Relaxed structures: Ag(111) on BaF2(110) (fluorite structure)

The metal film is strained to fit the substrate, and the learned potential PET-MAD placed it. DFT then relaxed the substrate's upper half and the film's two nearest planes, with the rest of the film rigid.

The substrate's slab alone (16 Ba and 32 F atoms), relaxed in r2SCAN+rVV10:
48
Lattice="4.3568 6.1615 0 -13.0705 6.1615 0 0 0 27.6183" pbc="T T F"
Ba -0.001 0 5.547
F -2.178 1.425 5.513
F -6.533 4.732 5.5
F -2.176 4.732 5.5
F 2.181 4.732 5.5
Ba -8.714 6.162 5.547
Ba -4.357 6.162 5.547
Ba -0.001 6.162 5.547
F -10.891 7.587 5.513
F -6.535 7.587 5.513
F -2.178 7.587 5.513
F -6.533 10.894 5.5
F 0 1.54 7.596
Ba -6.535 3.081 7.596
Ba -2.178 3.081 7.596
Ba 2.178 3.081 7.596
F -8.714 4.621 7.596
F -4.357 4.621 7.596
F 0 4.621 7.596
F -8.714 7.702 7.596
F -4.357 7.702 7.596
F 0 7.702 7.596
Ba -6.535 9.242 7.596
F -8.714 10.783 7.596
F -2.176 1.546 9.793
F -6.533 4.618 9.793
F -2.176 4.618 9.793
F 2.18 4.618 9.793
F -10.89 7.707 9.793
F -6.533 7.707 9.793
F -2.177 7.707 9.793
F -6.533 10.78 9.793
Ba 0.002 0.001 9.851
Ba -8.712 6.162 9.851
Ba -4.355 6.162 9.851
Ba 0.002 6.162 9.851
Ba -6.533 3.082 11.843
Ba -2.176 3.082 11.843
Ba 2.181 3.082 11.843
Ba -6.533 9.244 11.843
F 0.003 1.646 11.905
F -8.711 4.519 11.905
F -4.354 4.519 11.905
F 0.003 4.519 11.905
F -8.711 7.807 11.905
F -4.354 7.807 11.905
F 0.003 7.807 11.905
F -8.711 10.68 11.905

The strained film alone (60 Ag atoms), relaxed in r2SCAN+rVV10:
60
Lattice="4.3568 6.1615 0 -13.0705 6.1615 0 0 0 27.6183" pbc="T T F"
Ag 0.486 1.96 14.168
Ag -2.128 3.192 14.168
Ag -4.742 4.425 14.168
Ag 0.196 4.835 14.168
Ag -7.356 5.657 14.168
Ag -2.419 6.068 14.168
Ag 2.519 6.479 14.168
Ag -9.97 6.889 14.168
Ag -5.033 7.3 14.168
Ag -0.095 7.711 14.168
Ag -7.647 8.532 14.168
Ag -2.709 8.943 14.168
Ag -10.261 9.765 14.168
Ag -5.323 10.175 14.168
Ag -7.937 11.408 14.168
Ag -0.18 0.427 16.519
Ag -2.794 1.659 16.519
Ag -5.408 2.891 16.519
Ag -0.47 3.302 16.519
Ag -8.022 4.124 16.519
Ag -3.084 4.534 16.519
Ag 1.853 4.945 16.519
Ag -10.636 5.356 16.519
Ag -5.699 5.767 16.519
Ag -0.761 6.177 16.519
Ag -8.313 6.999 16.519
Ag -3.375 7.41 16.519
Ag -10.927 8.231 16.519
Ag -5.989 8.642 16.519
Ag -8.603 9.874 16.519
Ag -1.129 1.758 18.858
Ag -3.743 2.99 18.858
Ag 1.195 3.401 18.858
Ag -6.357 4.222 18.858
Ag -1.419 4.633 18.858
Ag 3.519 5.044 18.858
Ag -8.971 5.454 18.858
Ag -4.033 5.865 18.858
Ag 0.905 6.276 18.858
Ag -11.585 6.687 18.858
Ag -6.647 7.098 18.858
Ag -1.709 7.508 18.858
Ag -9.261 8.33 18.858
Ag -4.324 8.741 18.858
Ag -6.938 9.973 18.858
Ag 0.517 1.894 21.211
Ag -2.097 3.127 21.211
Ag -4.711 4.359 21.211
Ag 0.227 4.77 21.211
Ag -7.325 5.591 21.211
Ag -2.387 6.002 21.211
Ag 2.55 6.413 21.211
Ag -9.939 6.824 21.211
Ag -5.001 7.235 21.211
Ag -0.064 7.645 21.211
Ag -7.615 8.467 21.211
Ag -2.678 8.878 21.211
Ag -10.23 9.699 21.211
Ag -5.292 10.11 21.211
Ag -7.906 11.342 21.211
